Relaxed crystal structures

Mn2B5 (P63/mmc), relaxed in PBEsol:
{"group": "P6_3/mmc", "cell": {"a": 2.774, "c": 15.428}, "sites": [["Mn", "4f", "1/3", "2/3", 0.1109], ["B", "2c", "1/3", "2/3", 0.25], ["B", "4f", "1/3", "2/3", 0.6962], ["B", "4f", "1/3", "2/3", 0.524]]}

Mn2B5 (C2/m), relaxed in PBEsol:
{"group": "C2/m", "cell": {"a": 7.077, "b": 2.79, "c": 10.581, "beta": 95.95}, "sites": [["Mn", "4i", 0.3146, 0, 0.6654], ["Mn", "4i", 0.769, 0, 0.8914], ["B", "4i", 0.0249, 0, 0.6192], ["B", "4i", 0.1738, 0, 0.4855], ["B", "4i", 0.6059, 0, 0.7135], ["B", "4i", 0.4759, 0, 0.8456], ["B", "4i", 0.0644, 0, 0.9334]]}
